Relaxed surfaces of Zn5Ga12O2N14 (Pnnm)

Miller indices refer to the conventional cell with roughly a = 4.5 Å, b = 54.0 Å, c = 3.2 Å. A slab's termination, or an adsorbate's site, needn't be the most stable one. Unless it was free, the lattice is the bulk crystal's, which may come from another functional.

A (010) slab (24 Ga, 28 N, 4 O and 10 Zn atoms), relaxed in r2SCAN:
66
Lattice="3.2056 0 0 0 4.5191 0 0 0 66.2253" pbc="T T F"
O 0 3.488 6.984
Zn 1.603 2.483 7.181
Ga 0 0.057 8.531
N 1.603 1.11 8.547
Ga 1.603 2.262 10.133
N 0 3.384 10.105
N 1.603 1.12 11.712
Ga 0 4.515 11.697
Ga 1.603 2.255 13.3
N 0 3.377 13.281
N 1.603 1.119 14.891
Ga 0 4.517 14.861
N 0 3.364 16.432
Ga 1.603 2.295 16.47
Zn 0 0.179 17.835
N 1.603 1.219 18.127
Zn 1.603 2.253 19.619
N 1.603 3.286 21.112
Zn 0 4.326 21.404
N 0 1.142 22.806
Ga 1.603 2.211 22.769
N 1.603 3.388 24.347
Ga 0 4.509 24.377
Ga 1.603 2.255 25.941
N 0 1.132 25.956
N 1.603 3.389 27.527
Ga 0 4.512 27.536
N 0 1.133 29.128
Ga 1.603 2.25 29.118
N 1.603 3.397 30.684
Ga 0 4.459 30.667
O 0 0.994 32.266
Zn 1.603 2.221 32.258
O 1.603 3.254 33.959
Zn 0 4.481 33.967
N 0 1.137 35.541
Ga 1.603 2.2 35.559
N 1.603 3.392 37.098
Ga 0 4.51 37.107
N 0 1.13 38.698
Ga 1.603 2.252 38.689
N 1.603 3.392 40.269
Ga 0 4.514 40.285
Ga 1.603 2.25 41.848
N 0 1.129 41.878
N 1.603 3.402 43.42
Ga 0 4.471 43.456
Zn 1.603 2.067 44.821
N 0 1.027 45.113
Zn 0 4.512 46.606
N 0 3.478 48.099
Zn 1.603 2.439 48.391
Ga 0 0.036 49.756
N 1.603 1.104 49.793
N 0 3.378 51.335
Ga 1.603 2.257 51.364
N 1.603 1.118 52.945
Ga 0 4.514 52.925
Ga 1.603 2.255 54.528
N 0 3.379 54.513
Ga 0 0.003 56.093
N 1.603 1.125 56.12
Ga 1.603 2.317 57.694
N 0 3.37 57.678
Zn 0 0.224 59.044
O 1.603 1.228 59.242
